Relaxed point defects in BaSr2Mg2CuLiP4 (P3)

Each is one defect in a periodic cell, named by the atoms that it adds and removes. Nearby atoms may have rearranged, and its site needn't be the most stable one. Unless it was free, the lattice is the bulk crystal's, which may come from another functional.

Li in place of one Mg atom (Ba21Cu21Li22Mg41P84Sr42, charge -1), loosely relaxed in r2SCAN:
231
Lattice="7.4353 0 -15.8991 3.7176 19.3174 0 18.5882 6.4391 0" pbc="T T T"
Mg 8.678 2.162 -14.982
Mg 12.396 4.287 -14.983
Li 8.681 6.418 -14.979
Mg 16.104 6.418 -14.992
Mg 23.551 6.425 -14.991
Mg 12.35 8.602 -14.982
Mg 19.803 8.592 -14.992
Mg 16.125 10.744 -14.992
Mg 23.554 10.769 -14.981
Mg 12.393 12.855 -14.99
Mg 19.827 12.858 -14.993
Mg 16.09 15.031 -14.991
Mg 23.517 15.011 -14.981
Mg 12.409 17.178 -14.991
Mg 19.838 17.183 -14.993
Mg 27.301 17.164 -14.981
Mg 16.111 19.294 -14.991
Mg 23.552 19.289 -14.992
Mg 19.813 21.466 -14.993
Mg 27.245 21.472 -14.991
Mg 23.561 23.621 -14.991
P 9.975 4.257 -14.209
P 17.389 4.286 -14.227
P 13.616 6.474 -14.227
P 21.051 6.474 -14.229
P 9.898 8.565 -14.215
P 17.321 8.551 -14.228
P 24.76 8.555 -14.225
P 13.678 10.731 -14.224
P 21.09 10.719 -14.23
P 9.899 12.923 -14.224
P 17.332 12.914 -14.229
P 24.73 12.917 -14.205
P 13.607 14.989 -14.227
P 21.023 14.999 -14.229
P 17.385 17.163 -14.229
P 24.826 17.165 -14.228
P 13.617 19.337 -14.227
P 21.056 19.35 -14.229
P 17.341 21.417 -14.226
P 24.759 21.43 -14.228
P 28.541 23.606 -14.228
Sr 11.153 2.15 -12.253
Ba 7.451 4.324 -12.265
Sr 11.118 6.437 -12.275
Sr 7.449 8.555 -12.296
Ba 14.858 4.294 -12.22
Sr 18.588 6.44 -12.215
Sr 14.863 8.581 -12.242
Sr 22.309 8.592 -12.244
Ba 11.147 10.722 -12.224
Ba 18.586 10.729 -12.215
Sr 14.871 12.876 -12.214
Sr 22.312 12.879 -12.229
Sr 11.151 15.024 -12.239
Sr 18.585 15.024 -12.239
Ba 14.871 17.168 -12.215
Ba 22.315 17.158 -12.219
Sr 11.154 19.325 -12.219
Sr 18.587 19.313 -12.214
Sr 26.025 19.306 -12.218
Sr 22.308 21.461 -12.24
Ba 26.023 23.61 -12.218
P 8.705 2.149 -10.089
Cu 6.16 2.153 -10.103
Cu 9.935 4.255 -10.098
P 12.374 4.261 -10.081
Cu 6.221 6.474 -10.099
P 8.655 6.467 -10.08
Cu 13.644 6.472 -10.098
P 16.09 6.466 -10.09
Cu 21.091 6.476 -10.097
Cu 9.868 8.579 -10.098
P 12.425 8.584 -10.083
Cu 17.304 8.581 -10.095
P 19.861 8.582 -10.092
P 8.657 10.699 -10.084
Cu 13.653 10.689 -10.093
P 16.09 10.699 -10.089
Cu 21.093 10.689 -10.098
P 23.531 10.699 -10.092
Cu 9.936 12.911 -10.092
P 12.372 12.909 -10.085
Cu 17.371 12.913 -10.094
P 19.806 12.907 -10.094
P 8.707 15.024 -10.086
Cu 13.587 15.022 -10.091
P 16.142 15.023 -10.087
Cu 21.025 15.02 -10.095
P 23.581 15.023 -10.083
Cu 9.936 17.131 -10.094
P 12.371 17.14 -10.088
Cu 17.372 17.127 -10.09
P 19.809 17.14 -10.09
Cu 24.815 17.117 -10.099
P 8.656 19.347 -10.091
P 16.09 19.344 -10.084
P 23.527 19.347 -10.09
Cu 13.653 19.357 -10.095
Cu 21.091 19.351 -10.098
Cu 17.303 21.461 -10.093
P 19.862 21.463 -10.091
Cu 24.742 21.46 -10.095
Cu 21.088 23.569 -10.097
P 23.527 23.578 -10.089
Sr 7.434 4.295 -7.975
Sr 14.867 4.293 -7.967
Ba 11.15 6.438 -7.968
Ba 18.589 6.438 -7.963
Sr 7.434 8.58 -7.965
Sr 14.87 8.582 -7.959
Sr 22.308 8.588 -7.96
Sr 11.151 10.726 -7.966
Sr 18.592 10.735 -7.963
Ba 7.432 12.873 -7.962
Ba 14.87 12.876 -7.96
Ba 22.303 12.875 -7.967
Sr 11.152 15.023 -7.957
Sr 18.593 15.015 -7.954
Sr 7.434 17.172 -7.964
Sr 14.869 17.171 -7.964
Sr 22.308 17.166 -7.966
Ba 11.15 19.32 -7.963
Ba 18.589 19.317 -7.963
Sr 14.867 21.466 -7.963
Sr 22.305 21.46 -7.958
P 21.033 10.722 -5.861
P 17.365 12.847 -5.853
P 21.082 15.059 -5.855
Li 8.669 2.148 -5.831
P 6.212 2.177 -5.831
Li 4.957 4.297 -5.833
P 9.879 4.291 -5.833
Li 12.392 4.296 -5.832
P 6.215 6.408 -5.838
Li 8.676 6.436 -5.834
P 13.65 6.407 -5.831
Li 16.112 6.437 -5.83
P 21.083 6.407 -5.832
Li 4.95 8.582 -5.833
P 9.932 8.613 -5.83
Li 12.391 8.582 -5.829
P 17.364 8.613 -5.839
Li 19.823 8.584 -5.833
P 6.16 10.73 -5.831
Li 8.675 10.73 -5.83
P 13.597 10.728 -5.833
Li 16.114 10.735 -5.831
P 9.932 12.846 -5.833
Li 12.399 12.874 -5.826
Li 19.833 12.872 -5.809
Li 8.669 15.022 -5.83
Li 16.108 15.021 -5.832
P 6.21 15.053 -5.836
P 13.647 15.057 -5.837
P 9.874 17.171 -5.833
Li 12.39 17.176 -5.83
P 17.31 17.17 -5.839
Li 19.826 17.172 -5.833
Li 8.673 19.321 -5.823
P 13.647 19.288 -5.836
Li 16.11 19.315 -5.833
P 21.081 19.286 -5.835
Li 23.543 19.31 -5.825
P 17.365 21.493 -5.835
Li 19.822 21.462 -5.83
P 21.029 23.607 -5.836
Li 23.543 23.613 -5.828
Ba 3.705 2.168 -3.706
Sr 7.431 4.293 -3.711
Sr 3.697 6.435 -3.686
Sr 11.149 6.438 -3.702
Sr 18.59 6.444 -3.694
Ba 7.43 8.582 -3.716
Ba 14.875 8.592 -3.712
Sr 11.155 10.727 -3.714
Sr 18.601 10.748 -3.7
Sr 7.433 12.872 -3.7
Sr 14.89 12.876 -3.683
Ba 11.154 15.024 -3.719
Ba 18.602 15 -3.708
Sr 7.432 17.169 -3.714
Sr 14.867 17.168 -3.711
Sr 22.296 17.153 -3.7
Sr 11.154 19.32 -3.701
Sr 18.591 19.314 -3.695
Ba 14.87 21.461 -3.718
Ba 22.303 21.46 -3.717
Sr 18.589 23.609 -3.714
P 19.846 12.835 -1.805
P 4.978 4.325 -1.713
P 12.417 4.323 -1.719
P 8.688 6.4 -1.72
P 16.126 6.403 -1.721
P 4.908 8.586 -1.712
P 12.351 8.587 -1.722
P 19.788 8.594 -1.711
P 8.699 10.762 -1.722
P 16.141 10.771 -1.71
P 4.971 12.836 -1.719
P 12.409 12.839 -1.723
P 8.633 15.027 -1.721
P 16.073 15.024 -1.712
P 4.979 17.199 -1.722
P 12.414 17.204 -1.723
P 19.853 17.195 -1.712
P 8.688 19.28 -1.722
P 16.127 19.276 -1.722
P 12.355 21.467 -1.722
P 19.786 21.468 -1.72
Mg 6.181 2.141 -0.952
Mg 9.929 4.283 -0.955
Mg 13.633 6.457 -0.955
Mg 9.895 8.572 -0.956
Mg 6.21 10.712 -0.95
Mg 13.654 10.719 -0.952
Mg 9.915 12.894 -0.956
Mg 6.177 15.01 -0.954
Mg 13.618 15.016 -0.952
Mg 9.929 17.161 -0.955
Mg 6.189 19.338 -0.951
Mg 13.635 19.334 -0.957
Mg 17.332 21.45 -0.954
Mg 21.082 23.601 -0.955
Mg 2.462 4.345 -0.907
Mg 6.186 6.457 -0.946
Mg 2.426 8.502 -0.91
Mg 17.337 8.586 -0.944
Mg 17.429 12.894 -0.905
Mg 17.371 17.152 -0.944
Mg 21.061 19.329 -0.949
